Relaxed structures from a DFT study of the gas-phase silylation WCl5 + SiH2Cl2 → W(SiHCl2)Cl4 + HCl

They can include metastable forms and fragments. Learned potentials proposed many of the starting structures.

A free molecule (6 Cl, 1 H, 1 Si and 1 W atoms, doublet), relaxed in ωB97X-D3(BJ):
9
pbc="F F F"
W 0.405 -0.439 -0.89
Cl -1.3 0.771 -1.804
Cl 2.214 0.363 -1.943
Cl 1.355 -1.771 0.732
Cl -0.354 -2.285 -1.924
Cl 0.971 1.705 0.71
Si -0.596 0.414 1.221
H -0.341 -0.171 2.544
Cl -2.355 1.412 1.354
